Relaxed structures from a DFT study of S substituting for Cu at the metastable form of the coincidence interface of Al-terminated θ-CuAl2(001) with N-terminated WC-type TaN(0001)

They can include metastable forms and reference structures, such as a clean host or a free molecule. Learned potentials proposed many of the starting structures, and made any amorphous part.

A slab (Al70Cu34N60STa45), relaxed in r2SCAN with the first 48 atoms held:
210
Lattice="6.0007 6.0007 0 -12.0015 6.0007 0 0 0 35.68" pbc="T T F"
Ta 0.406 1.334 13.439
Ta 2.379 3.336 13.401
Ta -6.038 5.78 13.444
Ta -8.828 6.54 13.379
Ta -4.007 7.711 13.428
Ta -4.772 10.523 13.443
Ta -2.414 2.139 13.466
Ta -5.202 2.934 13.484
Ta -0.398 4.147 13.478
Ta -3.206 4.921 13.535
Ta 4.409 5.306 13.467
Ta 1.585 6.112 13.48
Ta -1.187 6.921 13.515
Ta -6.847 8.548 13.485
Ta -2.041 9.744 13.464
N 0.813 2.938 14.83
N -1.954 3.702 14.824
N -4.922 4.561 14.791
N -7.68 5.395 14.809
N 0.007 5.747 14.82
N -10.389 6.131 14.807
N -2.795 6.582 14.825
N -5.625 7.399 14.766
N 2.019 7.687 14.844
N -8.499 8.133 14.788
N -3.623 9.255 14.849
N -1.195 0.928 14.883
N 2.797 4.888 14.87
N -6.329 10.164 14.871
N -0.79 8.56 15.039
Al -6.528 4.344 15.823
Al -5.279 8.895 15.844
Al -0.747 2.615 15.869
Al 3.145 6.457 15.865
Al -8.827 6.557 15.943
Al -2.45 8.074 15.897
Al -5.905 11.74 15.856
Al 2.391 3.307 15.981
Cu -4.434 6.116 15.994
Al 0.831 8.003 16.276
Cu -2.296 4.646 16.617
Al 0.194 5.395 16.667
Al -6.345 6.666 17.546
Al -4.558 4.31 17.619
Cu -1.106 0.701 17.705
Cu -2.805 2.608 17.842
Cu -3.472 9.281 17.811
Cu -8.476 8.254 17.87
N -1.285 1.008 6.515
N 0.716 3.008 6.51
N -2.081 3.806 6.535
N -4.876 4.602 6.535
N 2.718 5.011 6.513
N -7.678 5.402 6.508
N -0.08 5.806 6.534
N -10.484 6.207 6.499
N -2.877 6.602 6.536
N -5.68 7.405 6.512
N 1.92 7.806 6.533
N -8.482 8.209 6.498
N -0.876 8.601 6.533
N -3.679 9.405 6.512
N -6.485 10.209 6.506
Ta 0.368 1.355 7.565
Ta -2.43 2.154 7.592
Ta -5.227 2.952 7.6
Ta 2.369 3.357 7.561
Ta -0.429 4.154 7.589
Ta -3.226 4.951 7.605
Ta 4.369 5.357 7.573
Ta -6.029 5.753 7.578
Ta 1.571 6.155 7.591
Ta -8.831 6.555 7.553
Ta -1.226 6.951 7.602
Ta -4.029 7.754 7.579
Ta -6.83 8.556 7.566
Ta -2.028 9.753 7.578
Ta -4.831 10.555 7.564
N -1.212 0.933 9.141
N 0.786 2.935 9.135
N 2.791 4.938 9.139
N -7.603 5.324 9.136
N -10.412 6.129 9.124
N -5.606 7.33 9.14
N -8.407 8.135 9.124
N -3.603 9.326 9.14
N -6.409 10.132 9.134
N -2.01 3.733 9.162
N -4.803 4.528 9.163
N -0.008 5.734 9.161
N -2.801 6.525 9.165
N 1.991 7.733 9.161
N -0.803 8.526 9.162
Ta 0.388 1.331 10.541
Ta 2.391 3.334 10.535
Ta -8.81 6.53 10.524
Ta -6.809 8.534 10.547
Ta -4.809 10.529 10.542
Ta -2.409 2.132 10.571
Ta -5.208 2.931 10.581
Ta -0.41 4.133 10.568
Ta -3.208 4.929 10.588
Ta 4.394 5.333 10.554
Ta -6.007 5.731 10.554
Ta 1.593 6.134 10.569
Ta -1.205 6.93 10.585
Ta -4.005 7.725 10.554
Ta -2.004 9.727 10.557
N -1.21 0.93 11.994
N 0.785 2.931 11.978
N -2.016 3.737 12.025
N -4.813 4.538 12.026
N 2.799 4.939 11.992
N -7.615 5.333 11.98
N -0.01 5.74 12.019
N -10.423 6.135 11.968
N -2.799 6.518 12.026
N -5.626 7.349 11.982
N 1.987 7.739 12.019
N -8.415 8.142 11.964
N -0.809 8.538 12.023
N -3.607 9.33 11.986
N -6.409 10.135 11.997
Cu 1.277 1.344 17.726
Cu 2.147 6.438 18.115
Cu -0.42 3.43 18.17
Cu -6.979 3.907 18.199
Cu -3.816 6.71 18.236
Cu -6.104 9.139 18.198
Al -8.824 5.575 18.481
Al 3.838 4.658 18.899
Al -2.372 4.777 19.238
Al -1.714 7.677 19.172
Al -5.533 11.474 19.295
Al 1.689 3 19.641
Al 0.262 5.689 19.559
Al -4.407 2.515 19.746
Al -1.581 1.486 19.822
Al -5.604 5.469 19.803
Al -7.335 7.477 19.9
Al -4.407 8.592 19.908
Cu -9.625 6.656 20.512
Cu -6.551 3.343 20.647
Cu -0.593 3.6 20.635
Cu 2.393 6.337 20.699
Cu -3.529 6.435 20.732
Cu -6.526 9.598 20.685
Al -7.63 5.444 21.728
Al 0.365 1.467 21.81
Al 4.432 5.507 21.914
Al -2.583 8.485 21.933
Al -4.497 10.496 21.867
Al -2.697 2.5 21.997
Al -4.495 4.375 21.97
Al 1.403 4.481 22.05
Al -1.551 5.558 21.967
Al -5.642 7.374 22.031
Al 0.394 7.397 22.031
Al -8.717 8.606 22.008
Cu -0.638 3.515 23.048
Cu -6.598 3.468 23.081
Cu -9.592 6.479 23.084
Cu -6.626 9.458 23.124
Cu -3.58 6.5 23.176
Cu 2.419 6.427 23.283
Al -5.684 11.526 24.045
Al -1.508 1.514 24.133
Al -8.64 4.425 24.059
Al 1.337 2.475 24.171
Al -5.586 5.453 24.179
Al -7.518 7.343 24.151
Al -2.674 4.405 24.263
Al -1.587 7.456 24.326
Al -4.667 8.57 24.339
Al -4.641 2.535 24.368
Al 0.331 5.497 24.405
Al 3.416 4.271 24.462
Cu -0.61 3.445 25.544
Cu -6.693 3.61 25.57
Cu -3.774 6.599 25.702
Al -9.563 6.406 25.82
Al 2.622 6.558 25.778
Cu -0.008 1.015 25.978
Al -3.24 9.651 26.506
Al -1.789 5.287 26.629
Al -6.457 6.083 26.572
Al -7.872 8.427 26.595
Al -6.314 10.666 26.581
Cu 1.577 2.769 26.672
Al -4.371 4.261 26.716
Cu -1.664 7.673 26.81
Cu -5.349 8.367 26.824
Cu 0.863 7.9 26.861
Cu 0.763 5.277 26.989
Cu 3.205 4.616 27.123
Al -0.485 3.369 28.031
Al -6.965 3.537 28.136
Al -11.361 6.599 28.339
Al -3.586 7.308 28.307
Al -8.678 5.69 28.399
Al 2.685 6.609 28.514
Al -0.497 6.518 28.816
Al -9.338 8.379 28.88
Al -4.774 9.854 28.878
Al -6.641 7.658 28.998
Al -2.799 4.869 29.136
Al -7.433 10.231 29.126
Al -4.614 2.857 29.212
Al -5.416 5.412 29.215
S -1.185 1.647 29.392

A slab (Al70Cu35N60Ta45), relaxed in r2SCAN with the first 48 atoms held:
210
Lattice="6.0007 6.0007 0 -12.0015 6.0007 0 0 0 35.68" pbc="T T F"
Ta 0.406 1.334 13.439
Ta 2.379 3.336 13.401
Ta -6.038 5.78 13.444
Ta -8.828 6.54 13.379
Ta -4.007 7.711 13.428
Ta -4.772 10.523 13.443
Ta -2.414 2.139 13.466
Ta -5.202 2.934 13.484
Ta -0.398 4.147 13.478
Ta -3.206 4.921 13.535
Ta 4.409 5.306 13.467
Ta 1.585 6.112 13.48
Ta -1.187 6.921 13.515
Ta -6.847 8.548 13.485
Ta -2.041 9.744 13.464
N 0.813 2.938 14.83
N -1.954 3.702 14.824
N -4.922 4.561 14.791
N -7.68 5.395 14.809
N 0.007 5.747 14.82
N -10.389 6.131 14.807
N -2.795 6.582 14.825
N -5.625 7.399 14.766
N 2.019 7.687 14.844
N -8.499 8.133 14.788
N -3.623 9.255 14.849
N -1.195 0.928 14.883
N 2.797 4.888 14.87
N -6.329 10.164 14.871
N -0.79 8.56 15.039
Al -6.528 4.344 15.823
Al -5.279 8.895 15.844
Al -0.747 2.615 15.869
Al 3.145 6.457 15.865
Al -8.827 6.557 15.943
Al -2.45 8.074 15.897
Al -5.905 11.74 15.856
Al 2.391 3.307 15.981
Cu -4.434 6.116 15.994
Al 0.831 8.003 16.276
Cu -2.296 4.646 16.617
Al 0.194 5.395 16.667
Al -6.345 6.666 17.546
Al -4.558 4.31 17.619
Cu -1.106 0.701 17.705
Cu -2.805 2.608 17.842
Cu -3.472 9.281 17.811
Cu -8.476 8.254 17.87
N -1.285 1.008 6.515
N 0.716 3.008 6.51
N -2.081 3.806 6.535
N -4.876 4.602 6.535
N 2.718 5.011 6.513
N -7.678 5.402 6.508
N -0.08 5.806 6.534
N -10.484 6.207 6.499
N -2.877 6.602 6.536
N -5.68 7.405 6.512
N 1.92 7.806 6.533
N -8.482 8.209 6.498
N -0.877 8.601 6.533
N -3.679 9.405 6.512
N -6.485 10.209 6.506
Ta 0.368 1.355 7.565
Ta -2.43 2.154 7.592
Ta -5.227 2.952 7.6
Ta 2.369 3.357 7.561
Ta -0.429 4.154 7.589
Ta -3.226 4.952 7.605
Ta 4.369 5.357 7.573
Ta -6.029 5.753 7.578
Ta 1.571 6.155 7.591
Ta -8.831 6.556 7.553
Ta -1.226 6.951 7.603
Ta -4.029 7.754 7.578
Ta -6.83 8.556 7.566
Ta -2.028 9.753 7.578
Ta -4.831 10.555 7.564
N -1.212 0.933 9.141
N 0.786 2.936 9.135
N 2.791 4.938 9.14
N -7.603 5.324 9.136
N -10.412 6.129 9.124
N -5.606 7.33 9.14
N -8.407 8.135 9.124
N -3.603 9.326 9.14
N -6.409 10.132 9.134
N -2.01 3.733 9.162
N -4.803 4.528 9.163
N -0.008 5.734 9.161
N -2.801 6.525 9.165
N 1.991 7.733 9.161
N -0.803 8.526 9.162
Ta 0.388 1.331 10.541
Ta 2.391 3.334 10.535
Ta -8.81 6.53 10.524
Ta -6.809 8.534 10.547
Ta -4.809 10.529 10.542
Ta -2.409 2.132 10.571
Ta -5.208 2.931 10.581
Ta -0.411 4.133 10.568
Ta -3.208 4.929 10.588
Ta 4.394 5.333 10.554
Ta -6.007 5.731 10.555
Ta 1.593 6.134 10.569
Ta -1.205 6.93 10.585
Ta -4.005 7.725 10.554
Ta -2.004 9.727 10.557
N -1.21 0.93 11.994
N 0.785 2.931 11.978
N -2.016 3.737 12.025
N -4.814 4.538 12.026
N 2.799 4.939 11.992
N -7.615 5.332 11.98
N -0.01 5.74 12.019
N -10.423 6.135 11.968
N -2.799 6.518 12.026
N -5.626 7.349 11.982
N 1.987 7.739 12.019
N -8.414 8.142 11.964
N -0.809 8.538 12.023
N -3.607 9.33 11.986
N -6.409 10.135 11.997
Cu 1.28 1.339 17.722
Cu 2.14 6.442 18.111
Cu -0.425 3.434 18.161
Cu -6.977 3.896 18.203
Cu -3.821 6.72 18.244
Cu -6.104 9.142 18.205
Al -8.82 5.569 18.475
Al 3.841 4.667 18.903
Al -2.381 4.783 19.239
Al -1.72 7.677 19.198
Al -5.532 11.475 19.305
Al 0.264 5.691 19.549
Al 1.689 3.026 19.62
Al -4.415 2.533 19.748
Al -1.596 1.489 19.817
Al -5.596 5.466 19.803
Al -7.318 7.483 19.897
Al -4.408 8.611 19.922
Cu -9.616 6.685 20.479
Cu -0.593 3.605 20.612
Cu -6.554 3.353 20.66
Cu -3.537 6.449 20.744
Cu 2.385 6.35 20.694
Cu -6.533 9.6 20.713
Al -7.619 5.45 21.726
Al 0.354 1.449 21.75
Al 4.405 5.509 21.936
Al -1.543 5.578 21.944
Al -2.574 8.499 21.947
Al -4.495 10.493 21.885
Al -2.714 2.5 21.991
Al -4.499 4.387 21.978
Al 0.41 7.41 22.038
Al -8.69 8.618 22.005
Al 1.414 4.502 22.053
Al -5.656 7.395 22.059
Cu -0.659 3.534 23
Cu -9.568 6.485 23.04
Cu -6.581 3.475 23.103
Cu -3.574 6.508 23.175
Cu -6.628 9.483 23.184
Cu 2.418 6.445 23.335
Al 1.309 2.446 24.039
Al -5.676 11.584 24.027
Al -1.512 1.536 24.126
Al -8.602 4.464 24.067
Al -5.588 5.464 24.196
Al -7.516 7.395 24.242
Al -2.668 4.413 24.271
Al -1.576 7.483 24.345
Al -4.608 8.606 24.327
Al -4.631 2.511 24.4
Al 0.333 5.531 24.404
Al 3.348 4.266 24.455
Cu -0.566 3.475 25.456
Cu -6.627 3.599 25.613
Cu -3.7 6.576 25.645
Al -9.564 6.37 25.814
Al 2.68 6.596 25.934
Cu 0.004 1.059 26
Cu 1.766 2.79 26.357
Al -3.118 9.642 26.5
Al -6.254 10.66 26.537
Al -4.311 4.228 26.692
Al -1.751 5.223 26.704
Al -6.256 6.08 26.685
Cu -1.635 7.663 26.835
Cu -5.29 8.408 26.769
Cu 3.32 4.549 26.96
Cu 0.76 5.052 26.993
Cu 0.872 7.851 27.001
Al -7.863 8.261 26.957
Al -0.513 2.93 27.884
Cu 4.503 6.557 27.987
Al -6.796 3.494 28.191
Al -3.659 7.078 28.155
Al -10.983 6.721 28.312
Al -8.496 5.691 28.355
Al -3.117 2.499 28.481
Al 2.041 3.271 28.837
Al 2.183 5.997 28.795
Al -0.546 6.485 28.799
Al -4.617 9.877 28.805
Al -6.308 7.643 29.116
Al -7.384 10.198 29.105
Al -5.238 5.214 29.343
Al -2.555 4.878 29.391

A slab (Al70Cu34N60STa45), relaxed in r2SCAN with the first 48 atoms held:
210
Lattice="6.0007 6.0007 0 -12.0015 6.0007 0 0 0 35.68" pbc="T T F"
Ta 0.406 1.334 13.439
Ta 2.379 3.336 13.401
Ta -6.038 5.78 13.444
Ta -8.828 6.54 13.379
Ta -4.007 7.711 13.428
Ta -4.772 10.523 13.443
Ta -2.414 2.139 13.466
Ta -5.202 2.934 13.484
Ta -0.398 4.147 13.478
Ta -3.206 4.921 13.535
Ta 4.409 5.306 13.467
Ta 1.585 6.112 13.48
Ta -1.187 6.921 13.515
Ta -6.847 8.548 13.485
Ta -2.041 9.744 13.464
N 0.813 2.938 14.83
N -1.954 3.702 14.824
N -4.922 4.561 14.791
N -7.68 5.395 14.809
N 0.007 5.747 14.82
N -10.389 6.131 14.807
N -2.795 6.582 14.825
N -5.625 7.399 14.766
N 2.019 7.687 14.844
N -8.499 8.133 14.788
N -3.623 9.255 14.849
N -1.195 0.928 14.883
N 2.797 4.888 14.87
N -6.329 10.164 14.871
N -0.79 8.56 15.039
Al -6.528 4.344 15.823
Al -5.279 8.895 15.844
Al -0.747 2.615 15.869
Al 3.145 6.457 15.865
Al -8.827 6.557 15.943
Al -2.45 8.074 15.897
Al -5.905 11.74 15.856
Al 2.391 3.307 15.981
Cu -4.434 6.116 15.994
Al 0.831 8.003 16.276
Cu -2.296 4.646 16.617
Al 0.194 5.395 16.667
Al -6.345 6.666 17.546
Al -4.558 4.31 17.619
Cu -1.106 0.701 17.705
Cu -2.805 2.608 17.842
Cu -3.472 9.281 17.811
Cu -8.476 8.254 17.87
N -1.285 1.008 6.515
N 0.716 3.008 6.51
N -2.081 3.806 6.535
N -4.876 4.602 6.535
N 2.718 5.01 6.513
N -7.678 5.402 6.508
N -0.08 5.806 6.534
N -10.485 6.207 6.499
N -2.877 6.602 6.536
N -5.68 7.405 6.513
N 1.92 7.806 6.534
N -8.482 8.209 6.498
N -0.877 8.601 6.533
N -3.679 9.405 6.512
N -6.485 10.209 6.506
Ta 0.368 1.355 7.565
Ta -2.43 2.154 7.592
Ta -5.227 2.951 7.6
Ta 2.369 3.357 7.561
Ta -0.429 4.154 7.59
Ta -3.226 4.951 7.605
Ta 4.369 5.357 7.573
Ta -6.029 5.753 7.578
Ta 1.571 6.155 7.591
Ta -8.831 6.555 7.554
Ta -1.226 6.951 7.602
Ta -4.029 7.754 7.579
Ta -6.83 8.556 7.566
Ta -2.028 9.753 7.578
Ta -4.831 10.555 7.564
N -1.212 0.933 9.141
N 0.786 2.935 9.135
N 2.791 4.938 9.14
N -7.603 5.324 9.136
N -10.412 6.129 9.124
N -5.606 7.33 9.14
N -8.407 8.135 9.125
N -3.603 9.326 9.14
N -6.409 10.132 9.134
N -2.01 3.733 9.162
N -4.803 4.528 9.163
N -0.008 5.734 9.161
N -2.801 6.525 9.165
N 1.991 7.733 9.161
N -0.803 8.526 9.162
Ta 0.388 1.331 10.542
Ta 2.391 3.334 10.535
Ta -8.81 6.53 10.525
Ta -6.809 8.534 10.547
Ta -4.809 10.529 10.542
Ta -2.409 2.132 10.571
Ta -5.208 2.931 10.581
Ta -0.411 4.133 10.568
Ta -3.208 4.929 10.588
Ta 4.394 5.333 10.554
Ta -6.007 5.731 10.555
Ta 1.593 6.134 10.569
Ta -1.205 6.93 10.585
Ta -4.005 7.725 10.554
Ta -2.004 9.727 10.557
N -1.211 0.93 11.993
N 0.785 2.931 11.978
N -2.016 3.737 12.025
N -4.814 4.537 12.026
N 2.799 4.939 11.992
N -7.615 5.332 11.98
N -0.01 5.74 12.019
N -10.423 6.135 11.968
N -2.799 6.519 12.026
N -5.626 7.349 11.982
N 1.987 7.739 12.019
N -8.415 8.142 11.964
N -0.809 8.538 12.023
N -3.607 9.33 11.986
N -6.409 10.135 11.997
Cu 1.279 1.332 17.747
Cu 2.137 6.435 18.11
Cu -0.435 3.44 18.163
Cu -6.968 3.908 18.213
Cu -3.824 6.727 18.239
Cu -6.106 9.127 18.197
Al -8.807 5.573 18.485
Al 3.854 4.67 18.923
Al -2.368 4.795 19.222
Al -1.72 7.698 19.202
Al -5.506 11.438 19.257
Al 1.67 3.065 19.578
Al 0.248 5.722 19.562
Al -1.547 1.525 19.813
Al -4.406 2.577 19.757
Al -5.585 5.463 19.808
Al -7.316 7.494 19.89
Al -4.396 8.617 19.92
Cu -9.636 6.716 20.475
Cu -0.589 3.625 20.648
Cu 2.395 6.391 20.65
Cu -6.545 3.377 20.672
Cu -3.518 6.446 20.725
Cu -6.516 9.615 20.702
Al -7.654 5.458 21.726
Al 0.369 1.55 21.82
Al -4.46 10.527 21.84
Al 4.436 5.556 21.866
Al -2.545 8.523 21.925
Al -8.67 8.672 21.938
Al -2.684 2.575 21.971
Al -4.52 4.412 22.034
Al 1.41 4.511 22
Al -1.522 5.568 21.955
Al -5.65 7.366 21.998
Al 0.39 7.454 22.03
Cu -9.599 6.56 23.001
Cu -6.602 3.542 23.134
Cu -0.623 3.54 23.111
Cu -3.518 6.502 23.131
Cu 2.412 6.502 23.2
Cu -6.549 9.531 23.17
Al -5.691 11.723 23.948
Al -1.598 1.602 24.146
Al -7.547 7.431 24.121
Al -4.495 8.507 24.139
Al -8.624 4.609 24.165
Al 1.302 2.414 24.334
Al 3.346 4.332 24.256
Al 0.391 5.43 24.295
Al -5.556 5.578 24.313
Al -1.459 7.484 24.322
Al -4.608 2.587 24.38
Al -2.625 4.466 24.37
Cu -6.671 3.64 25.629
Cu -3.462 6.55 25.589
Al -6.261 9.793 25.721
Cu -0.725 3.468 25.769
Al 2.54 6.475 25.792
Cu -0.769 0.459 26.081
Cu 1.637 4.089 26.198
Al -10.168 5.868 26.251
Al -3.368 9.276 26.346
Al -7.295 5.941 26.396
Al -8.708 8.248 26.375
Cu -5.368 7.648 26.634
Cu 0.215 6.023 26.665
Al -4.696 4.752 26.832
Cu -1.576 7.671 26.816
Cu 3.844 4.616 26.995
Cu 1.138 8.268 26.97
Al -1.995 5.154 27.103
Al 0.694 2.062 27.311
Al -2.362 2.398 27.425
Al -7.382 3.768 28.233
Al -6.715 8.912 28.334
Al 5.457 5.788 28.436
Al 1.992 6.019 28.548
Al -3.483 7.826 28.614
Al -8.624 6.691 28.712
Al -4.149 10.459 28.745
Al 2.506 3.36 28.767
Al -5.906 6.247 28.798
Al -0.567 7.01 28.943
Al -4.999 3.352 29.263
Al -3.332 5.298 29.39
S -2.159 1.176 29.47

A slab (Al70Cu35N60Ta45), relaxed in r2SCAN with the first 48 atoms held:
210
Lattice="6.0007 6.0007 0 -12.0015 6.0007 0 0 0 35.68" pbc="T T F"
Ta 0.406 1.334 13.439
Ta 2.379 3.336 13.401
Ta -6.038 5.78 13.444
Ta -8.828 6.54 13.379
Ta -4.007 7.711 13.428
Ta -4.772 10.523 13.443
Ta -2.414 2.139 13.466
Ta -5.202 2.934 13.484
Ta -0.398 4.147 13.478
Ta -3.206 4.921 13.535
Ta 4.409 5.306 13.467
Ta 1.585 6.112 13.48
Ta -1.187 6.921 13.515
Ta -6.847 8.548 13.485
Ta -2.041 9.744 13.464
N 0.813 2.938 14.83
N -1.954 3.702 14.824
N -4.922 4.561 14.791
N -7.68 5.395 14.809
N 0.007 5.747 14.82
N -10.389 6.131 14.807
N -2.795 6.582 14.825
N -5.625 7.399 14.766
N 2.019 7.687 14.844
N -8.499 8.133 14.788
N -3.623 9.255 14.849
N -1.195 0.928 14.883
N 2.797 4.888 14.87
N -6.329 10.164 14.871
N -0.79 8.56 15.039
Al -6.528 4.344 15.823
Al -5.279 8.895 15.844
Al -0.747 2.615 15.869
Al 3.145 6.457 15.865
Al -8.827 6.557 15.943
Al -2.45 8.074 15.897
Al -5.905 11.74 15.856
Al 2.391 3.307 15.981
Cu -4.434 6.116 15.994
Al 0.831 8.003 16.276
Cu -2.296 4.646 16.617
Al 0.194 5.395 16.667
Al -6.345 6.666 17.546
Al -4.558 4.31 17.619
Cu -1.106 0.701 17.705
Cu -2.805 2.608 17.842
Cu -3.472 9.281 17.811
Cu -8.476 8.254 17.87
N -1.285 1.008 6.515
N 0.716 3.008 6.51
N -2.081 3.806 6.535
N -4.876 4.602 6.535
N 2.718 5.01 6.513
N -7.678 5.402 6.508
N -0.08 5.806 6.534
N -10.484 6.207 6.499
N -2.877 6.602 6.536
N -5.68 7.405 6.512
N 1.92 7.806 6.534
N -8.482 8.209 6.498
N -0.876 8.601 6.533
N -3.679 9.405 6.512
N -6.485 10.209 6.506
Ta 0.368 1.355 7.565
Ta -2.43 2.154 7.592
Ta -5.227 2.951 7.6
Ta 2.369 3.357 7.561
Ta -0.429 4.154 7.589
Ta -3.226 4.951 7.605
Ta 4.369 5.357 7.573
Ta -6.029 5.753 7.578
Ta 1.571 6.155 7.591
Ta -8.831 6.555 7.553
Ta -1.226 6.951 7.603
Ta -4.029 7.754 7.578
Ta -6.83 8.556 7.566
Ta -2.028 9.753 7.578
Ta -4.831 10.555 7.564
N -1.212 0.933 9.141
N 0.786 2.935 9.135
N 2.791 4.938 9.14
N -7.603 5.324 9.136
N -10.412 6.129 9.124
N -5.606 7.33 9.14
N -8.407 8.135 9.124
N -3.603 9.326 9.14
N -6.409 10.132 9.134
N -2.01 3.733 9.162
N -4.803 4.528 9.163
N -0.008 5.734 9.161
N -2.801 6.525 9.165
N 1.991 7.733 9.161
N -0.803 8.526 9.162
Ta 0.388 1.331 10.541
Ta 2.391 3.334 10.535
Ta -8.81 6.53 10.525
Ta -6.809 8.534 10.547
Ta -4.809 10.529 10.542
Ta -2.409 2.132 10.571
Ta -5.208 2.931 10.581
Ta -0.411 4.133 10.568
Ta -3.208 4.929 10.588
Ta 4.394 5.333 10.554
Ta -6.007 5.731 10.555
Ta 1.593 6.134 10.569
Ta -1.205 6.93 10.585
Ta -4.005 7.725 10.554
Ta -2.004 9.727 10.557
N -1.21 0.93 11.993
N 0.785 2.931 11.978
N -2.016 3.737 12.025
N -4.814 4.537 12.026
N 2.799 4.939 11.992
N -7.615 5.333 11.98
N -0.01 5.74 12.019
N -10.423 6.135 11.968
N -2.799 6.518 12.026
N -5.626 7.349 11.982
N 1.987 7.739 12.019
N -8.414 8.142 11.964
N -0.809 8.538 12.023
N -3.607 9.33 11.986
N -6.409 10.135 11.997
Cu 1.279 1.329 17.743
Cu 2.144 6.439 18.111
Cu -0.43 3.436 18.166
Cu -6.972 3.906 18.215
Cu -3.815 6.729 18.228
Cu -6.11 9.142 18.19
Al -8.822 5.571 18.49
Al 3.844 4.666 18.906
Al -2.363 4.79 19.221
Al -1.706 7.686 19.208
Al -5.533 11.463 19.293
Al 1.673 3.038 19.59
Al 0.26 5.7 19.552
Al -1.559 1.524 19.815
Al -4.373 2.578 19.771
Al -5.58 5.47 19.806
Al -7.33 7.489 19.885
Al -4.414 8.608 19.912
Cu -9.637 6.698 20.492
Cu -6.524 3.373 20.667
Cu -0.585 3.615 20.651
Cu -3.512 6.448 20.711
Cu 2.393 6.372 20.656
Cu -6.533 9.606 20.695
Al -7.655 5.457 21.71
Al 0.366 1.54 21.827
Al -4.481 10.533 21.836
Al 4.441 5.543 21.865
Al -1.532 5.566 21.932
Al -2.559 8.543 21.901
Al -2.67 2.542 22.015
Al -4.49 4.419 22.028
Al 1.429 4.479 22
Al -5.674 7.376 21.998
Al 0.402 7.429 22.013
Al -8.668 8.646 21.96
Cu -9.608 6.556 23.029
Cu -6.59 3.535 23.105
Cu -0.62 3.545 23.097
Cu -3.526 6.531 23.123
Cu 2.437 6.471 23.205
Cu -6.578 9.523 23.18
Al -5.715 11.709 23.965
Al -8.655 4.58 24.116
Al -4.518 8.549 24.114
Al -1.595 1.618 24.248
Al -7.589 7.443 24.194
Al 1.321 2.43 24.338
Al -4.563 2.546 24.34
Al 3.346 4.33 24.311
Al 0.418 5.484 24.259
Al -5.627 5.601 24.262
Al -1.497 7.481 24.31
Al -2.654 4.528 24.351
Cu -6.734 3.583 25.55
Cu -0.672 3.676 25.628
Cu -3.576 6.667 25.599
Al -6.286 9.755 25.811
Al 2.511 6.315 25.946
Cu 5.116 6.184 26.068
Cu -5.903 7.348 26.328
Al -3.31 9.259 26.312
Cu 1.646 3.897 26.353
Al -10.354 5.816 26.353
Al -7.674 5.604 26.537
Al -8.655 8.151 26.53
Al -2.622 2.736 26.675
Al -4.759 4.744 26.651
Cu 0.162 5.847 26.673
Cu 0.954 8.186 26.757
Cu -1.601 7.631 26.856
Al -2.129 5.279 27.267
Cu 3.831 4.506 27.408
Al 0.18 2.087 27.454
Cu 3.946 6.943 28.215
Al -3.893 7.309 28.161
Al -6.569 3.507 28.288
Al -6.558 8.796 28.43
Al -6.11 11.557 28.483
Al 1.857 5.566 28.631
Al -6.312 6.161 28.803
Al -9.077 6.458 28.813
Al -4.017 9.988 28.784
Al 2.347 3.02 28.889
Al -0.368 6.934 28.877
Al -3.951 2.259 29.071
Al -4.004 4.848 29.268
